Relaxed structures from a DFT study of F on O's site in amorphous In-Zn oxide (In:Zn = 5:1)

They can include metastable forms and reference structures, such as a clean host or a free molecule. Learned potentials proposed many of the starting structures, and made any amorphous part.

A periodic cell (FIn60O101Zn12, charge -1), relaxed in HSE06:
174
Lattice="13.2382 0 0 0 13.2382 0 0 0 13.2382" pbc="T T T"
O 3.746 11.646 0.058
O 7.346 1.983 0.177
In 13.05 12.09 0.193
In 11.078 1.704 0.326
Zn 7.236 8.12 0.318
In 9.494 10.338 0.325
O 12.553 8.459 0.538
Zn 7.965 0.095 0.584
O 5.852 6.709 0.567
In 5.316 1.846 0.682
O 2.661 5.988 0.662
In 2.407 10.183 0.685
In 5.668 11.016 0.78
O 10.192 3.45 1.053
O 10.657 6.115 1.073
In 4.008 7.589 1.099
O 11.214 11.342 1.052
O 1.345 3.322 1.191
O 6.052 13.019 1.271
In 3.281 4.172 1.354
In 0.666 7.045 1.43
O 12.434 0.681 1.59
O 9.485 0.77 1.626
In 1.382 1.318 1.643
O 7.723 10.808 1.6
O 7.839 4.761 1.671
O 2.134 8.415 1.698
O 4.481 9.651 1.718
O 0.813 11.029 1.814
O 3.611 2.107 1.961
In 8.362 2.736 2.128
Zn 9.674 7.279 2.225
O 10.088 9.183 2.185
In 12.16 9.7 2.185
O 7.772 7.805 2.303
O 13.162 5.444 2.415
In 11.15 4.609 2.556
In 6.528 6.086 2.582
In 10.954 12.799 2.677
O 6.386 2.086 2.829
O 4.819 7.326 3.088
O 4.435 4.698 3.155
In 6.038 0.016 3.334
In 8.29 9.693 3.263
O 1.499 0.331 3.406
O 12.873 8.16 3.504
O 12.384 3.3 3.712
O 12.13 11.321 3.675
O 9.588 3.402 3.804
O 10.215 6.141 3.79
In 4.579 9.374 3.799
In 4.392 2.742 3.857
In 1.056 11.509 3.875
In 0.726 4.578 4.119
O 5.02 11.467 4.142
O 2.588 9.915 4.232
O 10.253 0.461 4.391
O 9.482 10.895 4.506
O 4.513 0.811 4.574
O 1.981 6.38 4.599
O 6.695 9.429 4.593
O 2.247 3.173 4.718
In 4.06 6.176 4.675
O 6.843 5.876 4.819
Zn 11.665 7.064 4.757
In 1.264 8.447 4.781
In 11.115 2.247 4.904
In 8.888 4.988 5.032
O 7.164 13.096 5.092
In 1.386 1.207 5.318
Zn 3.681 12.373 5.325
In 11.339 10.319 5.411
O 0.203 10.114 5.591
O 12.874 5.69 5.671
Zn 6.636 7.724 5.652
O 4.56 8.022 5.654
O 1.836 12.326 5.676
In 9.143 12.561 5.685
O 12.664 1.138 5.839
O 5.044 3.111 5.943
O 10.894 8.401 5.915
In 6.303 11.117 5.864
O 7.884 3.528 6.174
In 5.763 1.13 6.29
Zn 6.298 4.532 6.527
O 3.683 5.473 6.698
O 9.991 5.57 6.688
In 1.552 5.985 6.787
O 2.756 1.379 6.95
O 10.891 2.885 6.918
In 3.136 3.388 6.899
O 4.954 12.488 6.879
O 7.886 7.952 7.04
O 1.67 8.067 6.952
O 8.016 11.298 7.086
O 11.328 11.6 7.127
In 0.851 11.163 7.234
O 1.061 3.998 7.269
In 11.842 4.752 7.292
O 9.572 0.536 7.384
In 3.692 8.777 7.426
In 9.899 7.476 7.522
O 5.501 9.925 7.498
In 11.786 0.565 7.643
In 8.879 2.52 7.608
O 6.946 1.277 7.932
O 2.687 10.564 8.157
O 0.41 12.956 8.16
O 6.267 5.309 8.298
O 11.958 6.819 8.311
In 7.488 9.504 8.309
In 8.062 12.775 8.645
In 2.23 0.579 8.777
O 13.218 9.972 8.842
In 4.666 11.496 8.791
In 4.306 5.732 8.933
In 0.407 7.873 8.863
O 9.675 9.141 8.914
O 3.432 3.773 9.015
O 1.706 6.137 9.007
In 11.158 10.589 9.001
O 4.27 7.801 9.152
In 1.211 4.064 9.41
O 12.27 4.305 9.355
O 8.975 3.366 9.5
O 9.303 6.495 9.477
O 6.718 11.358 9.547
O 4.179 0.163 9.586
Zn 5.815 1.218 9.628
In 7.804 5.121 9.624
O 11.48 1.167 9.687
O 9.584 11.77 9.753
O 1.349 2.036 9.953
Zn 11.263 6.069 10.064
O 7.142 8.725 10.248
In 1.827 10.393 10.334
O 7.759 0.645 10.424
O 5.914 2.931 10.428
O 3.944 10.543 10.538
O 1.655 12.548 10.483
In 10.954 3.162 10.554
O 1.217 8.329 10.735
In 9.29 8.116 10.863
In 5.021 8.791 10.931
In 0.042 0.88 11.029
In 9.95 0.029 11.09
O 4.406 5.624 11.058
O 11.402 7.789 11.141
F 11.708 10.552 11.075
In 3.998 3.398 11.169
In 7.741 10.701 11.234
In 7.729 2.509 11.408
O 1.998 4.388 11.412
O 10.696 4.974 11.646
O 7.589 4.687 11.702
In 2.377 6.56 11.657
O 9.767 1.969 11.875
Zn 12.878 9.036 11.895
In 3.128 12.994 11.893
O 12.492 2.647 12.125
O 4.121 1.489 12.192
O 11.779 13.203 12.167
O 3.585 8.182 12.321
O 0.971 10.561 12.353
Zn 5.853 5.33 12.454
O 6.318 9.691 12.543
O 8.691 12.156 12.488
O 8.65 7.223 12.623
O 0.29 6.175 12.658
In 0.441 4.152 12.805
Zn 11.611 6.786 12.794
O 1.32 0.356 13.007
In 9.14 5.175 13.137
O 4.807 3.84 13.218
